Relaxed structures from a DFT study of Al substituting for Ni at the Σ5 (210)[001] symmetric tilt grain boundary in fluorite NiSi2

They can include metastable forms and reference structures, such as a clean host or a free molecule. Learned potentials proposed many of the starting structures, and made any amorphous part.

A slab (84 Ni and 168 Si atoms), relaxed in r2SCAN with the first 42 atoms held:
252
Lattice="10.7722 0 0 5.3861 12.0437 0 0 0 38.74" pbc="T T F"
Si 4.012 5.509 17.195
Si 6.872 5.541 17.186
Si 9.374 5.605 17.165
Si 12.158 5.59 17.237
Si 12.091 11.531 17.195
Si 6.681 11.626 17.165
Si 9.465 11.612 17.237
Si 14.951 11.562 17.186
Ni 5.518 3.776 17.561
Ni 10.69 3.77 17.592
Ni 7.997 9.792 17.592
Ni 13.597 9.798 17.561
Si 9.658 1.778 18.172
Si 6.965 7.8 18.172
Si 6.601 1.78 18.279
Si 3.908 7.803 18.279
Si 2.777 2.06 18.673
Si 10.856 8.082 18.673
Si 12.164 4.05 19.293
Si 4.039 4.059 19.288
Ni 2.717 5.968 19.281
Si 9.471 10.072 19.293
Si 12.118 10.081 19.288
Ni 10.796 11.989 19.281
Si 9.286 4.133 19.361
Si 6.593 10.155 19.361
Si 6.804 3.947 19.474
Si 14.883 9.969 19.474
Ni 10.624 0.05 19.753
Ni 7.931 6.073 19.753
Si 1.223 1.742 20.458
Si 4.324 1.721 20.476
Ni 6.716 1.801 20.549
Si 9.167 1.834 20.487
Si 12.403 7.743 20.476
Ni 4.023 7.823 20.549
Si 9.302 7.764 20.458
Si 6.474 7.856 20.487
Ni 10.736 3.636 21.116
Ni 8.043 9.658 21.116
Ni 5.267 3.76 21.173
Ni 13.346 9.782 21.173
Si 9.521 1.734 6.508
Si 6.826 7.755 6.507
Si 1.125 2.011 6.762
Si 9.202 8.035 6.763
Ni 8.141 5.949 7.137
Ni 5.448 11.97 7.137
Si 9.7 4.131 7.478
Si 6.627 4.191 7.548
Si 7.009 10.152 7.478
Si 14.705 10.213 7.548
Si 4.103 4.173 7.63
Si 12.181 10.195 7.63
Ni 12.174 4.104 7.697
Ni 9.483 10.128 7.698
Ni 8.039 2.366 8.142
Ni 5.345 8.387 8.142
Ni 2.89 2.249 8.202
Ni 10.969 8.27 8.202
Si 4.143 0.365 8.55
Si 12.222 6.386 8.549
Si 6.699 0.507 8.589
Si 4.006 6.528 8.589
Si 1.444 0.537 8.798
Si 9.411 0.553 8.764
Si 6.718 6.575 8.764
Si 9.523 6.558 8.798
Ni 5.396 4.835 9.513
Ni 10.765 4.777 9.516
Ni 8.072 10.799 9.516
Ni 13.475 10.857 9.513
Si 1.412 3.002 9.841
Si 9.491 9.024 9.841
Si 6.74 3.002 9.899
Si 9.414 2.98 9.894
Si 4.047 9.024 9.899
Si 6.721 9.002 9.894
Si 4.096 2.987 9.952
Si 12.175 9.009 9.951
Ni 5.425 1.164 10.507
Ni 13.504 7.186 10.506
Ni 10.795 1.206 10.558
Ni 8.102 7.228 10.558
Si 4.047 5.43 11.184
Si 6.763 5.439 11.184
Si 9.43 5.423 11.174
Si 12.163 5.426 11.155
Si 6.737 11.444 11.174
Si 9.47 11.447 11.155
Si 12.126 11.452 11.184
Si 14.842 11.46 11.184
Ni 8.087 3.609 11.747
Ni 5.394 9.63 11.746
Ni 2.725 3.617 11.784
Ni 10.805 9.639 11.785
Si 1.364 1.836 12.322
Si 4.074 1.799 12.29
Si 6.75 1.797 12.296
Si 9.445 1.823 12.322
Si 4.056 7.819 12.295
Si 6.752 7.845 12.322
Si 12.153 7.821 12.29
Si 9.443 7.858 12.322
Ni 2.721 0.039 12.957
Ni 8.094 0.033 12.977
Ni 5.401 6.055 12.977
Ni 10.801 6.061 12.957
Si 6.739 4.246 13.523
Si 9.456 4.258 13.517
Si 6.763 10.28 13.517
Si 14.818 10.267 13.522
Si 4.059 4.245 13.581
Si 12.138 4.253 13.565
Si 9.445 10.274 13.565
Si 12.138 10.267 13.581
Ni 5.411 2.417 14.076
Ni 10.778 2.449 14.103
Ni 13.491 8.438 14.076
Ni 8.085 8.471 14.102
Si 1.38 0.689 14.747
Si 9.431 0.664 14.745
Si 6.737 6.686 14.745
Si 9.459 6.711 14.746
Si 6.758 0.645 14.755
Si 4.041 0.671 14.778
Si 4.065 6.666 14.755
Si 12.12 6.692 14.777
Ni 8.098 4.903 15.271
Ni 5.405 10.924 15.271
Ni 2.703 4.896 15.369
Ni 10.782 10.918 15.369
Si 4.081 3.053 15.94
Si 6.773 3.055 15.856
Si 9.422 3.097 15.859
Si 4.08 9.077 15.857
Si 6.73 9.119 15.859
Si 12.16 9.074 15.939
Si 12.106 3.087 15.956
Si 9.413 9.109 15.955
Ni 2.689 1.305 16.555
Ni 8.096 1.273 16.565
Ni 5.403 7.294 16.566
Ni 10.768 7.326 16.555
Si 12.157 5.449 21.511
Si 3.996 5.644 21.485
Si 9.456 11.475 21.5
Si 12.082 11.672 21.484
Si 9.381 5.471 21.585
Si 6.691 11.494 21.584
Si 6.716 5.461 21.667
Si 14.79 11.486 21.665
Ni 2.71 1.22 22.198
Ni 10.793 7.234 22.198
Ni 8.161 1.234 22.419
Ni 5.462 7.241 22.424
Si 6.721 3.005 22.784
Si 9.431 9.03 22.839
Si 14.804 9.024 22.773
Si 1.348 3.009 22.858
Si 4.013 3.036 22.878
Si 9.469 3.024 22.947
Si 6.763 9.044 22.927
Si 12.091 9.054 22.869
Ni 10.744 10.896 23.347
Ni 8.108 4.828 23.446
Ni 2.669 4.864 23.376
Ni 5.412 10.855 23.437
Si 1.383 0.601 24.021
Si 4.031 0.623 24.007
Si 9.467 6.614 24.021
Si 12.112 6.638 24.012
Si 6.731 0.598 24.06
Si 9.475 0.597 24.102
Si 4.049 6.603 24.083
Si 6.772 6.601 24.113
Ni 5.383 2.393 24.642
Ni 13.471 8.415 24.628
Ni 10.843 2.385 24.729
Ni 8.143 8.403 24.679
Si 4.043 4.206 25.217
Si 6.741 4.174 25.238
Si 12.16 4.218 25.237
Si 6.769 10.214 25.231
Si 9.448 10.245 25.192
Si 12.127 10.237 25.164
Si 14.815 10.204 25.218
Si 9.455 4.195 25.256
Ni 10.801 6.004 25.809
Ni 8.1 12.034 25.795
Ni 13.467 12.008 25.838
Ni 5.397 5.962 25.893
Si 4.07 1.775 26.449
Si 4.044 7.783 26.432
Si 12.152 7.796 26.428
Si 1.377 1.744 26.513
Si 9.443 1.738 26.495
Si 6.738 1.782 26.453
Si 6.761 7.767 26.453
Si 9.457 7.774 26.459
Ni 10.805 9.603 26.936
Ni 8.09 3.548 27.023
Ni 2.738 3.571 27.032
Ni 5.406 9.566 26.997
Si 9.422 5.371 27.605
Si 12.167 5.387 27.593
Si 6.737 11.387 27.59
Si 9.484 11.412 27.558
Si 12.119 11.39 27.617
Si 14.814 11.356 27.63
Si 6.746 5.338 27.713
Si 4.07 5.369 27.726
Ni 5.417 1.172 28.225
Ni 8.1 7.139 28.213
Ni 13.49 7.182 28.206
Ni 10.764 1.069 28.279
Si 1.328 2.92 28.827
Si 6.777 8.94 28.832
Si 9.464 8.936 28.789
Si 12.083 8.946 28.811
Si 9.46 2.942 28.863
Si 4.064 2.957 28.911
Si 4.063 8.956 28.869
Si 6.77 2.986 28.992
Ni 10.8 4.761 29.244
Ni 8.14 10.739 29.192
Ni 13.438 10.713 29.304
Ni 5.393 4.776 29.456
Si 3.998 0.469 29.982
Si 6.846 0.518 29.993
Si 12.109 6.5 29.986
Si 6.78 6.579 30.123
Si 4.096 6.654 30.135
Si 1.32 0.347 30.194
Si 9.475 0.382 30.239
Si 9.332 6.43 30.242
Ni 2.594 2.229 30.553
Ni 8.223 2.289 30.628
Ni 10.738 8.281 30.557
Ni 5.468 8.496 30.591
Si 9.588 4.099 31.195
Si 12.047 4.083 31.183
Si 9.393 10.12 31.156
Si 6.971 10.161 31.178
Si 14.696 10.153 31.236
Si 4.054 3.985 31.292
Si 12.192 10.063 31.293
Ni 2.668 5.822 31.647
Ni 10.814 11.909 31.6
Si 6.551 1.855 32.084
Si 4.161 1.711 32.245
Si 12.282 7.674 32.199

A slab (1 Al, 83 Ni and 168 Si atoms), relaxed in r2SCAN with the first 42 atoms held:
252
Lattice="10.7722 0 0 5.3861 12.0437 0 0 0 38.74" pbc="T T F"
Si 4.012 5.509 17.195
Si 6.872 5.541 17.186
Si 9.374 5.605 17.165
Si 12.158 5.59 17.237
Si 12.091 11.531 17.195
Si 6.681 11.626 17.165
Si 9.465 11.612 17.237
Si 14.951 11.562 17.186
Ni 5.518 3.776 17.561
Ni 10.69 3.77 17.592
Ni 7.997 9.792 17.592
Ni 13.597 9.798 17.561
Si 9.658 1.778 18.172
Si 6.965 7.8 18.172
Si 6.601 1.78 18.279
Si 3.908 7.803 18.279
Si 2.777 2.06 18.673
Si 10.856 8.082 18.673
Si 12.164 4.05 19.293
Si 4.039 4.059 19.288
Ni 2.717 5.968 19.281
Si 9.471 10.072 19.293
Si 12.118 10.081 19.288
Ni 10.796 11.989 19.281
Si 9.286 4.133 19.361
Si 6.593 10.155 19.361
Si 6.804 3.947 19.474
Si 14.883 9.969 19.474
Ni 10.624 0.05 19.753
Ni 7.931 6.073 19.753
Si 1.223 1.742 20.458
Si 4.324 1.721 20.476
Ni 6.716 1.801 20.549
Si 9.167 1.834 20.487
Si 12.403 7.743 20.476
Ni 4.023 7.823 20.549
Si 9.302 7.764 20.458
Si 6.474 7.856 20.487
Ni 10.736 3.636 21.116
Ni 8.043 9.658 21.116
Ni 5.267 3.76 21.173
Ni 13.346 9.782 21.173
Si 9.516 1.738 6.508
Si 6.82 7.758 6.506
Si 1.12 2.017 6.763
Si 9.195 8.043 6.766
Ni 8.137 5.954 7.137
Ni 5.445 11.974 7.136
Si 9.698 4.136 7.478
Si 6.623 4.196 7.549
Si 7.007 10.156 7.477
Si 14.701 10.217 7.548
Si 4.099 4.178 7.63
Si 12.177 10.199 7.631
Ni 12.171 4.11 7.698
Ni 9.484 10.135 7.699
Ni 8.036 2.371 8.143
Ni 5.342 8.392 8.143
Ni 2.886 2.253 8.203
Ni 10.964 8.274 8.203
Si 12.218 6.391 8.55
Si 4.14 0.37 8.55
Si 6.696 0.512 8.59
Si 4.003 6.533 8.589
Si 1.441 0.54 8.798
Si 9.408 0.557 8.764
Si 6.714 6.58 8.765
Si 9.52 6.562 8.798
Ni 5.393 4.839 9.513
Ni 10.761 4.782 9.516
Ni 8.069 10.803 9.515
Ni 13.472 10.861 9.513
Si 1.409 3.006 9.841
Si 9.488 9.028 9.842
Si 6.737 3.007 9.899
Si 9.411 2.984 9.894
Si 4.043 9.029 9.899
Si 6.718 9.006 9.894
Si 4.093 2.991 9.952
Si 12.172 9.013 9.952
Ni 5.422 1.169 10.507
Ni 13.501 7.19 10.507
Ni 10.792 1.21 10.558
Ni 8.099 7.232 10.558
Si 4.044 5.434 11.185
Si 6.76 5.442 11.185
Si 9.427 5.427 11.175
Si 12.16 5.429 11.155
Si 6.734 11.448 11.174
Si 9.467 11.451 11.154
Si 12.123 11.456 11.185
Si 14.839 11.464 11.184
Ni 8.085 3.612 11.747
Ni 5.391 9.634 11.747
Ni 2.722 3.621 11.785
Ni 10.802 9.643 11.785
Si 1.362 1.839 12.322
Si 4.071 1.803 12.291
Si 6.747 1.801 12.296
Si 9.443 1.827 12.323
Si 4.054 7.822 12.296
Si 6.749 7.849 12.322
Si 12.151 7.824 12.291
Si 9.441 7.861 12.322
Ni 2.719 0.042 12.957
Ni 8.092 0.036 12.978
Ni 5.399 6.058 12.978
Ni 10.798 6.064 12.957
Si 6.737 4.248 13.523
Si 9.454 4.261 13.517
Si 6.761 10.282 13.517
Si 14.816 10.27 13.523
Si 4.057 4.247 13.581
Si 12.136 4.256 13.565
Si 9.443 10.278 13.565
Si 12.137 10.269 13.581
Ni 5.41 2.419 14.076
Ni 10.777 2.452 14.102
Ni 13.489 8.44 14.077
Ni 8.084 8.474 14.102
Si 1.378 0.691 14.746
Si 9.43 0.666 14.745
Si 6.737 6.688 14.745
Si 9.457 6.713 14.747
Si 6.756 0.647 14.756
Si 4.039 0.672 14.777
Si 4.064 6.668 14.756
Si 12.118 6.694 14.778
Ni 8.098 4.904 15.271
Ni 5.404 10.926 15.271
Ni 2.702 4.897 15.37
Ni 10.781 10.919 15.369
Si 4.079 3.053 15.941
Si 6.773 3.056 15.857
Si 9.422 3.098 15.859
Si 4.08 9.078 15.857
Si 6.729 9.12 15.859
Si 12.158 9.075 15.941
Si 12.105 3.087 15.955
Si 9.412 9.11 15.955
Ni 2.688 1.305 16.554
Ni 8.096 1.273 16.565
Ni 5.403 7.295 16.566
Ni 10.767 7.327 16.555
Si 12.156 5.448 21.512
Si 4.001 5.647 21.487
Si 9.465 11.47 21.505
Si 12.082 11.671 21.484
Si 9.383 5.471 21.585
Si 6.691 11.492 21.586
Si 6.713 5.463 21.667
Si 14.79 11.486 21.666
Ni 2.719 1.215 22.194
Ni 10.794 7.237 22.198
Ni 8.159 1.23 22.426
Ni 5.462 7.248 22.427
Si 1.357 3.01 22.843
Si 6.722 3.006 22.783
Si 9.435 9.034 22.839
Si 14.799 9.025 22.784
Si 4.019 3.033 22.879
Si 9.465 3.027 22.936
Si 6.768 9.048 22.93
Si 12.097 9.052 22.88
Ni 8.104 4.832 23.441
Ni 2.674 4.865 23.367
Ni 5.409 10.852 23.44
Ni 10.754 10.891 23.36
Si 1.387 0.596 24.011
Si 4.037 0.62 24.006
Si 9.47 6.615 24.019
Si 12.116 6.638 24.008
Si 6.739 0.591 24.079
Si 9.476 0.592 24.11
Si 4.046 6.607 24.083
Si 6.777 6.609 24.112
Ni 5.39 2.396 24.65
Ni 13.466 8.411 24.65
Ni 10.856 2.389 24.693
Ni 8.154 8.411 24.68
Si 4.047 4.211 25.2
Si 6.747 4.18 25.235
Si 9.461 4.189 25.241
Si 12.166 4.217 25.226
Si 6.762 10.21 25.241
Si 9.465 10.24 25.21
Si 12.129 10.236 25.193
Si 14.818 10.199 25.23
Ni 10.807 5.996 25.793
Ni 8.102 12.024 25.785
Ni 5.393 5.972 25.881
Ni 13.477 12 25.871
Si 4.066 1.764 26.443
Si 6.753 7.779 26.44
Si 12.147 7.781 26.449
Si 1.395 1.758 26.474
Si 6.74 1.771 26.455
Si 9.454 1.755 26.455
Si 4.039 7.791 26.464
Si 9.472 7.773 26.454
Ni 8.108 3.549 27.014
Ni 2.75 3.576 27.012
Ni 5.395 9.567 27.014
Ni 10.821 9.599 26.99
Si 9.448 5.373 27.6
Si 12.149 5.375 27.598
Si 6.734 11.395 27.589
Si 9.46 11.395 27.567
Si 6.739 5.326 27.692
Si 4.075 5.353 27.692
Si 12.149 11.377 27.674
Si 14.828 11.37 27.683
Ni 5.401 1.145 28.213
Ni 10.794 1.125 28.202
Ni 8.092 7.132 28.164
Ni 13.475 7.176 28.231
Si 1.363 2.929 28.82
Si 6.76 8.924 28.842
Si 9.43 8.93 28.79
Si 4.036 2.923 28.901
Si 9.444 2.908 28.874
Si 6.762 2.954 28.908
Si 4.075 8.99 28.947
Si 12.127 8.968 28.871
Ni 8.101 10.744 29.22
Ni 10.802 4.743 29.272
Ni 5.403 4.722 29.449
Ni 13.477 10.761 29.418
Si 3.975 0.461 29.965
Si 6.791 0.521 30.027
Si 4.099 6.574 30.001
Si 9.488 0.505 30.09
Si 6.825 6.527 30.063
Si 12.154 6.475 30.076
Si 1.231 0.37 30.233
Si 9.302 6.415 30.193
Ni 10.684 8.236 30.529
Ni 2.592 2.233 30.586
Ni 8.127 2.319 30.613
Ni 5.498 8.335 30.611
Si 11.917 3.998 31.217
Si 9.5 4.127 31.183
Si 6.9 10.115 31.188
Si 9.351 10.099 31.154
Si 12.061 10.09 31.217
Si 4.515 3.634 31.374
Ni 10.737 11.899 31.63
Si 6.345 1.969 32.032
Al 2.976 5.526 32.091
Si 3.878 7.85 32.12
Si 12.295 7.877 32.218
Si 3.948 1.473 32.297
